Zn5In2Te8 (I-4m2)

Zn5In2Te8 was modelled from Zn5In2S8 (I-4m2; itself a constructed crystal) by replacing S by Se, then replacing Se by Te.

How was it computed?
Structure relaxed by HSE06 in the program VASP. Relaxed separately: r2SCAN (VASP).

Computing times, on virtual CPUs of a shared Intel Xeon server
Method | k-points | One run
HSE06 (VASP) | 2×2×2 | 6.8 min on 12 CPUs
r2SCAN (VASP) | 5×5×5 | 4 min on 12 CPUs
r2SCAN0 (VASP) | 2×2×2 | 9 min on 16 CPUs
One run is the wall time to compute the 15-atom cell from scratch, at fixed geometry with those k-points, plus any analysis of its bands, orbitals and charges, which differs between methods. Semilocal runs correct the energies, forces and stresses of HSE06 (VASP) and r2SCAN0 (VASP) for a coarse k-mesh, and a single run's time leaves them out.

Spin-orbit coupling is left out of the properties listed below, though the crystal holds Te. The HSE06 k-mesh is coarse, which can put its gap about 0.05 eV off.

Where are the atoms?
The crystal is tetragonal (I-4m2). Its primitive cell in extended XYZ format, in Å:
15
Lattice="0 6.1976 -6.181 0 6.1976 6.181 6.181 -6.1976 0" pbc="T T T"
Te 4.795 -1.508 -1.386
Te 4.795 1.509 1.386
Te 1.386 4.689 1.386
Te 1.386 7.706 -1.386
Te 4.673 4.584 -1.508
Te 4.673 1.614 -4.673
Te 1.508 4.584 -4.673
Te 1.508 1.614 -1.508
Zn 0 0 0
Zn 3.09 3.099 0.168
Zn 0.168 3.099 3.09
Zn 3.09 3.099 6.013
Zn 6.013 3.099 3.09
In 3.09 6.051 3.09
In 3.09 0.146 3.09

What does the calculation predict?
Property | Method and value
Band gap (eV) | HSE06 gives 1.49, r2SCAN gives 1.10
Formation energy (eV/atom) | HSE06 gives −0.553, r2SCAN gives −0.527
Volume per atom (Å³) | HSE06 gives 31.57, r2SCAN gives 31.18

In HSE06 the gap is direct; the valence edge is mainly Te p; the conduction edge is mainly In s, Te s and Te p. r2SCAN0 typically makes a semiconductor's gap 0.7 eV too wide. The hybrid r2SCAN0 in the program VASP disagrees on the band gap, giving 2.37 eV. The machine-learned potential PET-OMAD-S+D3(BJ) disagrees on the formation energy, giving −0.278 eV/atom.

What is known of its stability?
At 0 K, the machine-learned potential PET-OMAD-S+D3(BJ) finds no imaginary vibration at the zone centre.